Relaxed point defects in WMo (Cmmm)

Each is one defect in a periodic cell, named by the atoms that it adds and removes. Nearby atoms may have rearranged, and its site needn't be the most stable one. Unless it was free, the lattice is the bulk crystal's, which may come from another functional.

Ge in place of one W atom (GeMo24W23), relaxed in r2SCAN:
48
Lattice="9.4784 0 0 3.1595 0 -8.9366 0 8.942 -4.4683" pbc="T T T"
Mo 3.16 6.732 -11.185
Mo 6.321 6.704 -11.165
Mo 9.477 6.701 -11.167
Mo 4.751 8.936 -11.166
Mo 11.041 8.941 -11.152
W 7.899 2.238 -8.938
W 4.756 2.259 -8.94
W 11.039 2.261 -8.933
W 3.158 4.48 -8.948
W 6.32 4.467 -8.936
W 9.478 4.475 -8.927
W 4.739 6.706 -8.934
W 7.897 6.712 -8.939
W 11.06 6.703 -8.936
Mo 7.898 0.003 -6.703
Mo 3.157 2.215 -6.715
Mo 6.323 2.236 -6.696
Mo 9.476 2.237 -6.702
Mo 1.58 4.471 -6.702
Mo 4.74 4.476 -6.7
Mo 7.898 4.466 -6.705
Mo 3.162 6.705 -6.703
Mo 6.315 6.706 -6.709
Mo 9.481 6.727 -6.69
Mo 4.74 8.939 -6.702
W 3.162 0 -4.461
W 6.319 0 -4.468
W 9.476 0 -4.475
W 1.578 2.239 -4.468
W 4.74 2.23 -4.466
W 7.899 2.236 -4.471
W 3.16 4.467 -4.478
W 6.318 4.475 -4.469
W 9.479 4.462 -4.457
W 1.599 6.681 -4.472
W 4.739 6.704 -4.467
W 7.882 6.683 -4.465
Mo 1.597 0.001 -2.253
Mo 7.887 0.006 -2.239
Mo 3.161 2.241 -2.238
Mo 6.317 2.238 -2.24
Mo 9.478 2.21 -2.219
Mo 1.581 4.472 -2.235
Mo 4.739 4.471 -2.234
Mo 7.898 4.47 -2.233
Ge 0 0 0
W 3.151 0 0
W 6.327 0 0

Ge in place of one Mo atom (GeMo23W24), relaxed in r2SCAN:
48
Lattice="9.4784 0 0 3.1595 0 -8.9366 0 8.942 -4.4683" pbc="T T T"
Mo 4.74 4.458 -11.161
Mo 11.058 4.478 -11.171
Mo 3.145 6.689 -11.166
Mo 6.336 6.686 -11.174
Mo 9.479 6.704 -11.171
W 4.739 6.722 -8.955
W 4.74 2.22 -8.918
W 7.901 2.238 -8.941
W 11.055 2.237 -8.944
W 3.157 4.47 -8.936
W 6.322 4.472 -8.937
W 9.478 4.471 -8.937
W 7.902 6.705 -8.929
W 11.056 6.704 -8.932
W 6.332 8.939 -8.926
Ge 4.739 0 -6.702
Mo 7.887 0 -6.702
Mo 11.07 0 -6.703
Mo 9.478 2.238 -6.703
Mo 3.143 2.256 -6.699
Mo 6.333 2.253 -6.707
Mo 1.58 4.473 -6.693
Mo 4.739 4.483 -6.713
Mo 7.899 4.464 -6.702
Mo 3.161 6.702 -6.703
Mo 6.318 6.709 -6.7
Mo 9.478 6.715 -6.705
Mo 4.742 8.941 -6.697
W 9.477 0.002 -4.468
W 1.576 2.236 -4.467
W 4.736 2.224 -4.485
W 7.903 2.235 -4.46
W 3.159 4.471 -4.468
W 6.32 4.473 -4.465
W 9.477 4.469 -4.471
W 1.583 6.718 -4.452
W 4.743 6.706 -4.47
W 7.894 6.707 -4.477
W 6.32 8.94 -4.469
W 3.142 0 -4.443
Mo 1.577 0.001 -2.24
Mo 7.899 0 -2.234
Mo 3.158 2.24 -2.233
Mo 6.32 2.227 -2.231
Mo 9.479 2.233 -2.237
Mo 4.739 4.469 -2.243
W 3.177 0 -0.025
W 9.465 0.003 -0.011
